Relaxed structures from a DFT study of the step GeH4(g) → GeH3* + H* (at two bonded surface atoms (bare Ge and bare Ge)) on otherwise H-covered Ge(110)

They can include metastable forms, forms that only their symmetry keeps from distorting, and reference structures, such as a clean host or a free molecule. Many lattices were held, and may come from another functional. Learned potentials proposed many of the starting structures, and made any amorphous part.

A slab (61 Ge and 26 H atoms), relaxed in r2SCAN+rVV10 with the first 24 atoms held:
87
Lattice="12.0007 0 0 0 11.3144 0 0 0 22" pbc="T T F"
H 0 0.889 4.75
H 4 0.889 4.75
H 8.001 0.889 4.75
H 2 3.354 4.75
H 6 3.354 4.75
H 10.001 3.354 4.75
H 0 6.546 4.75
H 4 6.546 4.75
H 8.001 6.546 4.75
H 2 9.011 4.75
H 6 9.011 4.75
H 10.001 9.011 4.75
Ge 0 0 6.007
Ge 4 0 6.007
Ge 8.001 0 6.007
Ge 2 4.243 6.007
Ge 6 4.243 6.007
Ge 10.001 4.243 6.007
Ge 0 5.657 6.007
Ge 4 5.657 6.007
Ge 8.001 5.657 6.007
Ge 2 9.9 6.007
Ge 6 9.9 6.007
Ge 10.001 9.9 6.007
Ge 0 1.414 7.991
Ge 4 1.413 7.993
Ge 7.999 1.415 7.99
Ge 2.001 2.829 7.99
Ge 5.999 2.829 7.992
Ge 10.001 2.828 7.99
Ge 0.002 7.072 7.99
Ge 4 7.07 7.998
Ge 7.999 7.071 7.991
Ge 2.001 8.485 7.99
Ge 6 8.484 7.99
Ge 10 8.482 7.99
Ge 2.002 4.239 9.988
Ge 5.997 4.241 9.99
Ge 10.003 4.246 9.981
Ge 0.003 5.659 9.986
Ge 3.999 5.662 10.006
Ge 7.999 5.658 9.989
Ge 2 9.895 9.987
Ge 6 9.894 9.987
Ge 9.998 9.893 9.986
Ge 4 11.311 9.989
Ge 8 11.312 9.984
Ge 11.998 11.309 9.983
Ge 4.001 1.4 11.993
Ge 8.007 1.424 11.97
Ge 11.992 1.411 11.976
Ge 1.997 2.811 11.973
Ge 5.997 2.823 11.982
Ge 10.002 2.838 11.976
Ge 3.997 7.08 12.015
Ge 8 7.067 11.99
Ge 11.999 7.067 11.988
Ge 1.993 8.49 11.991
Ge 6.004 8.489 11.991
Ge 9.999 8.485 11.988
Ge 2.001 4.238 13.94
Ge 8.016 0.013 13.95
Ge 5.985 4.251 13.957
Ge 9.998 4.255 13.963
Ge 0.004 5.634 13.961
Ge 3.988 5.646 13.997
Ge 7.99 5.635 13.967
Ge 1.988 9.921 13.966
Ge 6.029 9.932 13.957
Ge 10.001 9.921 13.962
Ge 4.004 11.288 13.981
Ge 11.996 11.313 13.962
H 4.003 0.885 15.234
H 8.016 0.916 15.209
H 11.993 0.907 15.217
H 10 3.343 15.216
H 2.001 3.35 15.205
H 5.983 3.357 15.217
H 0.009 6.539 15.218
H 7.985 6.54 15.226
H 1.944 9.013 15.221
H 6.099 9.035 15.215
H 9.992 9.023 15.225
Ge 3.859 6.696 16.189
H 4.256 8.168 16.231
H 2.421 6.565 16.697
H 4.779 5.91 17.129

A slab (61 Ge and 26 H atoms), relaxed in rev-vdW-DF2 with the first 24 atoms held:
87
Lattice="12.0007 0 0 0 11.3144 0 0 0 22" pbc="T T F"
H 0 0.889 4.75
H 4 0.889 4.75
H 8.001 0.889 4.75
H 2 3.354 4.75
H 6 3.354 4.75
H 10.001 3.354 4.75
H 0 6.546 4.75
H 4 6.546 4.75
H 8.001 6.546 4.75
H 2 9.011 4.75
H 6 9.011 4.75
H 10.001 9.011 4.75
Ge 0 0 6.007
Ge 4 0 6.007
Ge 8.001 0 6.007
Ge 2 4.243 6.007
Ge 6 4.243 6.007
Ge 10.001 4.243 6.007
Ge 0 5.657 6.007
Ge 4 5.657 6.007
Ge 8.001 5.657 6.007
Ge 2 9.9 6.007
Ge 6 9.9 6.007
Ge 10.001 9.9 6.007
Ge 0.001 1.404 8.036
Ge 4 1.401 8.039
Ge 7.998 1.403 8.036
Ge 2.002 2.841 8.036
Ge 5.998 2.842 8.037
Ge 10 2.839 8.035
Ge 0.002 7.061 8.035
Ge 4 7.057 8.045
Ge 7.998 7.059 8.036
Ge 2.002 8.496 8.035
Ge 5.999 8.495 8.034
Ge 9.999 8.493 8.034
Ge 4.002 0.007 10.085
Ge 8 0.007 10.077
Ge 11.998 0.004 10.076
Ge 2.005 4.231 10.082
Ge 5.996 4.232 10.084
Ge 10.003 4.239 10.072
Ge 0.004 5.671 10.079
Ge 4 5.677 10.107
Ge 7.998 5.669 10.083
Ge 2.002 9.885 10.08
Ge 5.999 9.882 10.08
Ge 9.999 9.882 10.079
Ge 4.002 1.386 12.139
Ge 8.009 1.415 12.109
Ge 11.991 1.4 12.115
Ge 1.998 2.825 12.116
Ge 5.998 2.838 12.126
Ge 10.003 2.856 12.117
Ge 8 7.053 12.134
Ge 11.999 7.053 12.131
Ge 1.992 8.503 12.135
Ge 6.005 8.503 12.137
Ge 10 8.498 12.131
Ge 3.996 7.068 12.174
Ge 8.02 0.033 14.147
Ge 2.008 4.223 14.136
Ge 11.994 0.018 14.158
Ge 5.98 4.238 14.152
Ge 9.998 4.24 14.165
Ge 0.011 5.642 14.16
Ge 7.985 5.645 14.168
Ge 3.988 5.652 14.208
Ge 1.984 9.909 14.165
Ge 6.035 9.921 14.158
Ge 10.002 9.907 14.162
Ge 4.005 11.3 14.184
H 4.002 0.951 15.425
H 8.02 0.989 15.395
H 11.991 0.979 15.402
H 2.001 3.284 15.382
H 5.983 3.294 15.394
H 10.001 3.271 15.403
H 0.016 6.602 15.405
H 7.978 6.605 15.414
H 1.929 8.95 15.408
H 6.115 8.971 15.403
H 9.992 8.957 15.414
Ge 3.859 6.709 16.422
H 4.275 8.188 16.469
H 2.408 6.586 16.934
H 4.782 5.903 17.362

A slab (61 Ge and 26 H atoms), relaxed in PBEsol with the first 24 atoms held:
87
Lattice="12.0007 0 0 0 11.3144 0 0 0 22" pbc="T T F"
H 0 0.889 4.75
H 4 0.889 4.75
H 8.001 0.889 4.75
H 2 3.354 4.75
H 6 3.354 4.75
H 10.001 3.354 4.75
H 0 6.546 4.75
H 4 6.546 4.75
H 8.001 6.546 4.75
H 2 9.011 4.75
H 6 9.011 4.75
H 10.001 9.011 4.75
Ge 0 0 6.007
Ge 4 0 6.007
Ge 8.001 0 6.007
Ge 2 4.243 6.007
Ge 6 4.243 6.007
Ge 10.001 4.243 6.007
Ge 0 5.657 6.007
Ge 4 5.657 6.007
Ge 8.001 5.657 6.007
Ge 2 9.9 6.007
Ge 6 9.9 6.007
Ge 10.001 9.9 6.007
Ge 0 1.411 8.003
Ge 4.001 1.41 8.005
Ge 7.999 1.411 8.003
Ge 2.002 2.833 8.002
Ge 5.999 2.834 8.004
Ge 10 2.833 8.003
Ge 0.002 7.069 8.002
Ge 4 7.066 8.011
Ge 7.999 7.067 8.003
Ge 2.001 8.489 8.002
Ge 6 8.488 8.003
Ge 10 8.486 8.002
Ge 4.002 0.001 10.017
Ge 8 0.002 10.013
Ge 2.002 4.238 10.014
Ge 5.998 4.24 10.017
Ge 10.002 4.245 10.01
Ge 0.003 5.665 10.014
Ge 4 5.667 10.035
Ge 7.999 5.664 10.017
Ge 2.001 9.893 10.014
Ge 6 9.89 10.015
Ge 9.998 9.89 10.013
Ge 11.997 11.313 10.01
Ge 4.002 1.4 12.033
Ge 8.006 1.42 12.016
Ge 11.993 1.406 12.018
Ge 1.997 2.817 12.014
Ge 5.998 2.832 12.026
Ge 10.003 2.842 12.02
Ge 8.001 7.065 12.034
Ge 11.999 7.065 12.032
Ge 1.994 8.495 12.033
Ge 6.004 8.494 12.037
Ge 10 8.491 12.032
Ge 3.997 7.075 12.062
Ge 8.015 0.013 14.012
Ge 11.998 -0.001 14.018
Ge 2.007 4.235 13.993
Ge 5.985 4.253 14.011
Ge 10 4.252 14.022
Ge 0.011 5.633 14.017
Ge 7.99 5.637 14.023
Ge 1.992 9.916 14.024
Ge 6.024 9.93 14.019
Ge 10.001 9.917 14.022
Ge 4.004 11.297 14.034
Ge 3.989 5.646 14.056
H 4.001 0.913 15.291
H 8.017 0.937 15.274
H 11.995 0.928 15.276
H 2.003 3.327 15.253
H 5.985 3.342 15.269
H 10.001 3.318 15.278
H 0.023 6.554 15.281
H 7.986 6.561 15.286
H 1.965 8.986 15.283
H 6.073 9.013 15.284
H 9.994 8.998 15.287
Ge 3.846 6.709 16.241
H 4.3 8.175 16.267
H 2.385 6.63 16.72
H 4.725 5.896 17.209
